Relaxed structures from a DFT study of the fcc Rh(111) / fcc Ir(111) junction

They can include metastable forms and reference structures, such as a clean host or a free molecule. Learned potentials proposed many of the starting structures, and made any amorphous part.

The stack (Ir40Rh40), relaxed in r2SCAN under constraints:
80
Lattice="7.152 0 0 -1.0217 7.0786 0 0 0 33" pbc="T T F"
Rh 5.619 0.295 6.5
Rh 1.022 1.18 6.5
Rh 3.576 2.065 6.5
Rh 6.13 2.949 6.5
Rh 1.533 3.834 6.5
Rh 4.087 4.719 6.5
Rh -0.511 5.604 6.5
Rh 2.043 6.489 6.5
Rh 4.087 0.59 8.687
Rh 6.641 1.475 8.687
Rh 2.043 2.36 8.687
Rh 4.598 3.244 8.687
Rh 0 4.129 8.687
Rh 2.554 5.014 8.687
Rh 5.109 5.899 8.687
Rh 0.511 6.784 8.687
Rh 5.109 1.771 10.849
Rh 0.507 2.658 10.849
Rh 5.619 4.427 10.849
Rh 3.575 6.198 10.846
Rh 7.149 0.003 10.852
Rh 2.551 0.887 10.851
Rh 3.061 3.541 10.852
Rh 1.018 5.312 10.851
Rh 5.617 0.297 13.045
Rh 1.024 1.183 13.06
Rh 3.581 2.068 13.053
Rh 6.116 2.954 13.055
Rh 1.53 3.831 13.057
Rh 4.087 4.724 13.054
Rh -0.512 5.617 13.053
Rh 2.042 6.481 13.057
Rh 4.075 0.606 15.245
Ir 2.042 2.361 15.242
Ir 4.581 3.25 15.249
Rh 0.006 4.126 15.247
Ir 2.554 5.019 15.249
Rh 5.106 5.894 15.246
Rh 6.639 1.475 15.257
Ir 0.512 6.78 15.253
Rh 3.064 3.545 17.449
Rh 2.543 0.894 17.459
Ir 5.12 1.771 17.453
Ir 0.512 2.659 17.46
Rh 5.627 4.412 17.459
Ir 1.019 5.32 17.45
Rh 3.574 6.203 17.459
Ir 6.128 7.078 17.453
Ir 5.616 0.295 19.671
Ir 1.022 1.186 19.669
Ir 3.583 2.066 19.672
Ir 6.123 2.952 19.671
Ir 1.53 3.836 19.667
Ir 4.086 4.723 19.681
Ir -0.514 5.612 19.668
Ir 2.043 6.485 19.673
Ir 4.083 0.593 21.903
Ir 6.64 1.478 21.898
Ir 2.042 2.362 21.904
Ir 4.593 3.248 21.903
Ir -0.001 4.132 21.901
Ir 2.553 5.016 21.9
Ir 5.106 5.9 21.906
Ir 0.51 6.786 21.9
Ir 7.15 0.004 24.108
Ir 2.552 0.888 24.108
Ir 5.107 1.773 24.108
Ir 0.509 2.658 24.108
Ir 3.063 3.543 24.108
Ir 5.617 4.428 24.108
Ir 1.02 5.313 24.108
Ir 3.574 6.197 24.108
Ir 5.617 0.299 26.334
Ir 1.02 1.183 26.334
Ir 3.574 2.068 26.334
Ir 6.128 2.953 26.334
Ir 1.531 3.838 26.334
Ir 4.085 4.723 26.334
Ir -0.513 5.608 26.334
Ir 2.041 6.492 26.334

The stack (Ir40Rh40), relaxed in r2SCAN under constraints:
80
Lattice="7.152 0 0 -1.0217 7.0786 0 0 0 33" pbc="T T F"
Rh 5.619 0.295 6.5
Rh 1.022 1.18 6.5
Rh 3.576 2.065 6.5
Rh 6.13 2.949 6.5
Rh 1.533 3.834 6.5
Rh 4.087 4.719 6.5
Rh -0.511 5.604 6.5
Rh 2.043 6.489 6.5
Rh 4.087 0.59 8.687
Rh 6.641 1.475 8.687
Rh 2.043 2.36 8.687
Rh 4.598 3.244 8.687
Rh 0 4.129 8.687
Rh 2.554 5.014 8.687
Rh 5.109 5.899 8.687
Rh 0.511 6.784 8.687
Rh -0.001 0.004 10.849
Rh 5.104 1.769 10.85
Rh 0.506 2.655 10.849
Rh 3.063 3.542 10.848
Rh 5.618 4.429 10.848
Rh 3.573 6.193 10.849
Rh 2.551 0.888 10.851
Rh 1.018 5.31 10.852
Rh 3.572 2.059 13.049
Rh 5.621 0.302 13.057
Rh 1.011 1.178 13.053
Rh 6.132 2.957 13.055
Rh 1.533 3.842 13.058
Rh 4.079 4.714 13.051
Rh -0.516 5.598 13.05
Rh 2.049 6.496 13.059
Ir 4.092 0.591 15.243
Rh 2.045 2.363 15.245
Rh 4.595 3.241 15.241
Ir 0.008 4.121 15.25
Ir 2.55 5.028 15.25
Ir 6.639 1.486 15.251
Rh 5.101 5.904 15.251
Rh 0.507 6.78 15.25
Ir 0.004 0.008 17.457
Rh 2.561 0.893 17.458
Rh 5.112 1.757 17.455
Ir 0.502 2.653 17.452
Rh 3.055 3.558 17.461
Rh 5.622 4.43 17.459
Ir 1.013 5.308 17.453
Ir 3.569 6.192 17.452
Ir 5.618 0.294 19.668
Ir 1.02 1.186 19.67
Ir 3.578 2.072 19.681
Ir 6.126 2.954 19.673
Ir 1.529 3.835 19.668
Ir 4.088 4.718 19.676
Ir -0.509 5.612 19.673
Ir 2.049 6.492 19.667
Ir 4.086 0.594 21.904
Ir 6.641 1.479 21.902
Ir 2.043 2.363 21.901
Ir 4.596 3.246 21.902
Ir -0.001 4.131 21.903
Ir 2.553 5.019 21.902
Ir 5.105 5.902 21.9
Ir 0.51 6.786 21.901
Ir 7.15 0.004 24.108
Ir 2.552 0.888 24.108
Ir 5.107 1.773 24.108
Ir 0.509 2.658 24.108
Ir 3.063 3.543 24.108
Ir 5.617 4.428 24.108
Ir 1.02 5.313 24.108
Ir 3.574 6.197 24.108
Ir 5.617 0.299 26.334
Ir 1.02 1.183 26.334
Ir 3.574 2.068 26.334
Ir 6.128 2.953 26.334
Ir 1.531 3.838 26.334
Ir 4.085 4.723 26.334
Ir -0.513 5.608 26.334
Ir 2.041 6.492 26.334

The stack (Ir40Rh40), relaxed in r2SCAN under constraints:
80
Lattice="7.152 0 0 -1.0217 7.0786 0 0 0 33" pbc="T T F"
Rh 5.619 0.295 6.5
Rh 1.022 1.18 6.5
Rh 3.576 2.065 6.5
Rh 6.13 2.949 6.5
Rh 1.533 3.834 6.5
Rh 4.087 4.719 6.5
Rh -0.511 5.604 6.5
Rh 2.043 6.489 6.5
Rh 4.087 0.59 8.687
Rh 6.641 1.475 8.687
Rh 2.043 2.36 8.687
Rh 4.598 3.244 8.687
Rh 0 4.129 8.687
Rh 2.554 5.014 8.687
Rh 5.109 5.899 8.687
Rh 0.511 6.784 8.687
Rh 2.552 0.886 10.85
Rh 0.511 2.659 10.847
Rh 5.616 4.426 10.85
Rh 3.575 6.197 10.847
Rh -0.001 0.003 10.851
Rh 5.106 1.774 10.851
Rh 3.06 3.542 10.851
Rh 1.02 5.308 10.851
Rh 1.02 1.186 13.049
Rh 6.132 2.952 13.049
Rh 1.527 3.833 13.049
Rh 5.611 0.29 13.056
Rh 3.584 2.072 13.06
Rh 4.09 4.716 13.055
Rh -0.509 5.616 13.06
Rh 2.035 6.494 13.054
Ir 4.09 0.593 15.239
Rh 2.054 2.355 15.242
Rh -0.01 4.144 15.242
Ir 5.106 5.907 15.239
Rh 6.639 1.478 15.256
Ir 4.595 3.248 15.255
Rh 2.551 5.016 15.257
Ir 0.509 6.786 15.255
Ir 0.004 0.001 17.452
Rh 2.551 0.881 17.454
Ir 5.104 1.777 17.451
Rh 0.513 2.662 17.464
Ir 3.061 3.544 17.457
Rh 5.612 4.424 17.454
Ir 1.023 5.31 17.457
Rh 3.58 6.202 17.457
Ir 5.619 0.299 19.668
Ir 1.019 1.183 19.679
Ir 3.576 2.068 19.663
Ir 6.13 2.951 19.679
Ir 1.532 3.837 19.667
Ir 4.084 4.72 19.678
Ir -0.511 5.608 19.663
Ir 2.041 6.49 19.678
Ir 4.084 0.592 21.904
Ir 6.638 1.477 21.9
Ir 2.043 2.362 21.905
Ir 4.596 3.247 21.901
Ir -0.002 4.133 21.905
Ir 2.553 5.017 21.897
Ir 5.107 5.901 21.904
Ir 0.508 6.787 21.901
Ir 7.15 0.004 24.108
Ir 2.552 0.888 24.108
Ir 5.107 1.773 24.108
Ir 0.509 2.658 24.108
Ir 3.063 3.543 24.108
Ir 5.617 4.428 24.108
Ir 1.02 5.313 24.108
Ir 3.574 6.197 24.108
Ir 5.617 0.299 26.334
Ir 1.02 1.183 26.334
Ir 3.574 2.068 26.334
Ir 6.128 2.953 26.334
Ir 1.531 3.838 26.334
Ir 4.085 4.723 26.334
Ir -0.513 5.608 26.334
Ir 2.041 6.492 26.334
